Relaxed surfaces of SrHfS3 (Pnma)

Miller indices refer to the conventional cell with roughly a = 7.1 Å, b = 9.8 Å, c = 6.7 Å. A slab's termination, or an adsorbate's site, needn't be the most stable one. Unless it was free, the lattice is the bulk crystal's, which may come from another functional.

A (100) slab (8 Hf, 24 S and 8 Sr atoms), relaxed in r2SCAN:
40
Lattice="6.7413 0 0 0 9.7462 0 0 0 28.8321" pbc="T T F"
S 5.516 5.096 7.844
S 5.516 9.524 7.844
S 2.753 7.31 8.703
Sr 6.496 2.437 8.818
S 3.521 2.437 8.968
Hf 3.607 5.012 9.198
Hf 3.607 9.608 9.198
Sr 6.661 7.31 9.535
S 1.286 0.4 10.46
S 1.286 4.473 10.46
S 4.653 5.324 11.329
S 4.653 9.295 11.329
Sr 3.158 2.437 12.006
S 0.617 7.31 12.499
Hf 0.136 0.013 12.606
Hf 0.136 4.86 12.606
S 6.085 2.437 12.7
Sr 3.5 7.31 13.263
S 2.107 0.477 14.035
S 2.107 4.396 14.035
S 5.477 5.35 14.797
S 5.477 9.269 14.797
Sr 0.129 2.437 15.569
S 2.714 7.31 16.132
Hf 3.507 4.886 16.226
Hf 3.507 9.733 16.226
S 3.988 2.437 16.333
Sr 6.528 7.31 16.826
S 1.283 0.451 17.503
S 1.283 4.422 17.503
S 4.657 5.273 18.372
S 4.657 9.346 18.372
Sr 3.29 2.437 19.297
Hf 0.237 0.139 19.634
Hf 0.237 4.735 19.634
S 0.151 7.31 19.864
Sr 3.125 7.31 20.014
S 6.124 2.437 20.129
S 2.146 0.222 20.989
S 2.146 4.651 20.989

A (001) slab (8 Hf, 24 S and 8 Sr atoms), relaxed in r2SCAN:
40
Lattice="7.0862 0 0 0 9.7462 0 0 0 28.1235" pbc="T T F"
S 4.936 5.101 7.743
S 4.936 9.518 7.743
S 0.054 2.437 8.514
Sr 4.052 2.437 8.966
Sr 3.376 7.31 8.972
Hf 6.811 0.034 9.132
Hf 6.811 4.839 9.132
S 0.356 7.31 9.308
S 2.194 0.404 10.246
S 2.194 4.469 10.246
S 5.696 0.413 11.2
S 5.696 4.46 11.2
S 3.695 7.31 11.838
Sr 0.584 2.437 12.146
Hf 3.39 0.003 12.376
Hf 3.39 4.87 12.376
Sr 6.579 7.31 12.433
S 3.419 2.437 13.042
S 1.343 5.329 13.666
S 1.343 9.29 13.666
S 4.886 5.329 14.458
S 4.886 9.29 14.458
S 6.962 2.437 15.081
Hf 6.933 0.003 15.748
Hf 6.933 4.87 15.748
Sr 3.036 7.31 15.69
Sr 4.127 2.437 15.978
S 0.152 7.31 16.286
S 2.153 0.413 16.924
S 2.153 4.46 16.924
S 5.737 0.404 17.878
S 5.737 4.469 17.878
S 3.899 7.31 18.816
Hf 3.268 0.034 18.991
Hf 3.268 4.839 18.991
Sr 0.509 2.437 19.158
Sr 6.919 7.31 19.152
S 3.597 2.437 19.609
S 1.392 5.101 20.38
S 1.392 9.518 20.38

A (010) slab (8 Hf, 24 S and 8 Sr atoms), relaxed in r2SCAN with the first 20 atoms held:
40
Lattice="6.7413 0 0 0 7.0862 0 0 0 32.9242" pbc="T T F"
Sr 6.584 0.546 12.573
S 0.635 3.417 12.573
Sr 3.528 4.089 12.573
S 2.735 6.96 12.573
S 4.676 2.142 14.541
S 5.436 5.685 14.541
Hf 3.371 0 15.01
Hf 0 3.543 15.01
S 1.306 1.401 15.478
S 2.065 4.945 15.478
S 4.006 0.126 17.446
Sr 3.213 2.997 17.446
S 6.106 3.669 17.446
Sr 0.157 6.54 17.446
S 1.306 1.401 19.414
S 2.065 4.945 19.414
Hf 3.371 0 19.883
Hf 0 3.543 19.883
S 4.676 2.142 20.351
S 5.436 5.685 20.351
S 3.834 0.116 7.635
S 6.278 3.659 7.635
Sr 3.454 3.004 8.043
Sr 6.658 6.547 8.043
S 1.32 1.386 9.725
S 2.05 4.929 9.725
Hf 6.737 3.479 10.068
Hf 3.375 7.022 10.068
S 4.677 2.122 10.601
S 5.435 5.665 10.601
S 0.679 3.403 22.316
S 2.692 6.946 22.316
Sr 6.517 0.472 22.534
Sr 3.595 4.016 22.534
S 4.782 2.055 24.48
S 5.33 5.598 24.48
Hf 3.211 0.076 24.637
Hf 0.159 3.619 24.637
S 1.306 1.443 25.269
S 2.065 4.986 25.269

A (101) slab (12 Hf, 36 S and 12 Sr atoms), relaxed in r2SCAN with the first 20 atoms held:
60
Lattice="9.7462 0 0 0 9.7806 0 0 0 28.6477" pbc="T T F"
S 2.437 1.489 12.584
S 5.341 9.178 12.601
S 9.278 9.178 12.601
S 7.31 6.197 12.758
Hf 0 1.836 13.131
Hf 4.873 1.836 13.131
Hf 0 6.726 13.131
Hf 4.873 6.726 13.131
S 2.437 7.255 13.505
S 7.31 2.182 13.678
S 0.468 4.274 13.661
S 4.405 4.274 13.661
Sr 7.31 9.336 15.083
Sr 7.31 4.663 15.311
S 0.468 1.184 15.553
S 4.405 1.184 15.553
S 5.341 7.134 15.593
S 9.278 7.134 15.593
Sr 2.437 3.655 15.836
Sr 2.437 8.762 16.063
S 2.437 6.748 7.596
S 5.257 4.476 7.724
S 9.362 4.476 7.724
S 7.31 1.636 7.826
Hf 4.918 2.105 8.42
Hf 9.701 2.105 8.42
S 2.437 2.364 8.431
Hf 0.116 6.827 8.358
Hf 4.757 6.827 8.358
S 7.31 7.211 8.422
S 0.272 9.359 8.666
S 4.601 9.359 8.666
Sr 7.31 4.696 10
Sr 7.31 9.568 10.207
S 5.35 2.538 10.733
S 9.269 2.538 10.733
S 0.503 6.296 10.672
S 4.37 6.296 10.672
Sr 2.437 8.893 10.744
Sr 2.437 3.999 10.96
S 5.331 4.081 17.509
S 9.288 4.081 17.509
S 7.31 1.123 17.563
S 2.437 6.106 17.663
Hf 4.902 1.647 18.068
Hf 9.717 1.647 18.068
Hf 4.916 6.495 18.098
Hf 9.704 6.495 18.098
S 2.437 2.009 18.277
S 0.424 8.946 18.534
S 4.449 8.946 18.534
S 7.31 6.885 18.611
Sr 7.31 4.152 19.925
Sr 7.31 9.493 20.031
Sr 2.437 4.011 20.238
Sr 2.437 8.028 20.381
S 5.297 1.993 20.474
S 9.323 1.993 20.474
S 0.314 6.008 20.551
S 4.559 6.008 20.551

A (121) slab (12 Hf, 36 S and 12 Sr atoms), relaxed in r2SCAN:
60
Lattice="9.7806 0 0 -0.4875 13.7989 0 0 0 25.2216" pbc="T T F"
S 7.088 3.943 7.823
S 2.142 6.422 7.849
S 1.819 13.336 7.79
S 7.423 10.801 7.919
S 4.822 8.527 8.402
S 0.159 2.325 9.043
Sr 4.749 5.433 8.963
Sr 9.451 5.376 9.006
S 5.063 1.208 9.055
Hf 2.51 1.352 9.194
Hf 7.383 2.05 9.199
Hf 2.471 8.322 9.223
Hf 7.123 8.927 9.294
Sr 5.016 12.053 9.34
Sr -0.016 11.776 9.47
S -0.086 8.576 9.551
S 2.621 10.677 10.46
S 7.545 13.493 10.502
S 3.048 3.662 10.618
S 6.947 6.574 10.554
S 2.164 0.297 11.32
S 3.045 7.23 11.276
S 6.469 10.092 11.258
S 7.057 3.037 11.351
S 0.117 5.201 11.923
Sr -0.035 2.095 12.12
Sr 4.597 1.903 12.544
Hf 2.567 5.155 12.611
Hf 7.457 5.155 12.611
S -0.116 11.31 12.622
Hf 2.323 12.054 12.611
Hf 7.214 12.054 12.611
S 4.762 12.798 12.6
Sr 0.537 8.406 12.678
Sr 5.169 8.215 13.101
S 5.017 5.109 13.299
S 2.089 3.08 13.946
S 7.858 7.273 13.871
S 2.97 10.013 13.902
S 8.445 0.218 13.964
S 2.086 6.648 14.604
S 7.967 3.736 14.668
S 6.882 10.616 14.72
S 2.026 13.432 14.761
S 5.22 1.734 15.671
Sr 4.662 12.333 15.751
Hf 7.792 1.383 15.927
Sr -0.37 12.056 15.881
Hf 2.663 1.988 15.999
Hf 7.532 8.26 16.023
Hf 2.625 8.958 16.027
Sr 5.464 4.934 16.216
S 4.975 7.985 16.179
S 0.071 9.102 16.167
Sr 0.385 4.877 16.258
S 0.312 1.783 16.819
S 7.004 13.308 17.302
S 2.992 3.888 17.373
S 7.827 6.367 17.398
S 2.828 10.773 17.432
